Relaxed structures: P-3m1 Nd2O3(0001) on Fd-3m Si(111)

1 cell of Nd2O3(0001) on 1 of Si(111), with [1-210] along [10-1]; the film is strained by +0.0% and +0.0% in the plane and +0.2% along its normal. The learned potential PET-MAD placed the film on the substrate, for up to three pairs of terminations. DFT then relaxed up to 6 Å on each side of the interface, with the rest of the substrate held and the rest of the film rigid, and the same atoms of each slab alone.

The interface (1 H, 8 Nd, 12 O and 16 Si atoms), relaxed in r2SCAN+rVV10:
37
Lattice="3.8403 0 0 -1.9202 3.3258 0 0 0 64" pbc="T T F"
H 0.012 0.006 7.571
Si 0.009 0.004 9.065
Si 1.928 1.111 9.821
Si 1.929 1.112 12.17
Si 0.01 2.22 12.95
Si 0 2.217 15.297
Si 0 0 16.081
Si 0 0 18.432
Si 1.92 1.109 19.216
Si 1.92 1.109 21.568
Si 0 2.217 22.352
Si 0 2.217 24.703
Si 0 0 25.487
Si 1.917 3.325 27.846
Si 1.914 1.109 28.616
Si 1.916 1.109 30.979
Si -0.007 2.219 31.665
O -0.023 2.223 33.369
Nd 1.908 1.108 34.321
O 1.915 3.321 35.659
Nd -0.015 2.218 37.234
O 1.909 1.107 37.876
O -0.012 2.217 39.63
Nd 1.908 1.108 40.273
O 1.908 3.325 41.755
Nd -0.012 2.217 43.236
O 1.908 1.108 43.88
O -0.012 2.217 45.626
Nd 1.908 1.108 46.27
O 1.908 3.325 47.751
Nd -0.012 2.217 49.232
O 1.908 1.108 49.876
O -0.013 2.219 51.685
Nd 1.908 1.106 52.381
O 3.824 0.006 53.914
Nd -0.01 2.214 55.483
O 1.909 1.107 56.166

The strained slab of P-3m1 Nd2O3(0001) alone (8 Nd and 12 O atoms), relaxed in r2SCAN+rVV10:
20
Lattice="3.8403 0 0 -1.9202 3.3258 0 0 0 35.84" pbc="T T F"
O 0.002 2.206 6.764
Nd 1.922 1.097 7.405
O 1.922 3.315 8.915
Nd 0.001 2.206 10.396
O 1.922 1.097 11.044
O 0.001 2.206 12.797
Nd 1.922 1.098 13.441
O 1.922 3.315 14.922
Nd 0.001 2.206 16.403
O 1.922 1.097 17.047
O 0.001 2.206 18.793
Nd 1.922 1.098 19.437
O 1.922 3.315 20.918
Nd 0.001 2.206 22.399
O 1.922 1.097 23.043
O 0.001 2.208 24.852
Nd 1.922 1.095 25.548
O 1.918 3.321 27.081
Nd 0.003 2.203 28.65
O 1.923 1.096 29.333
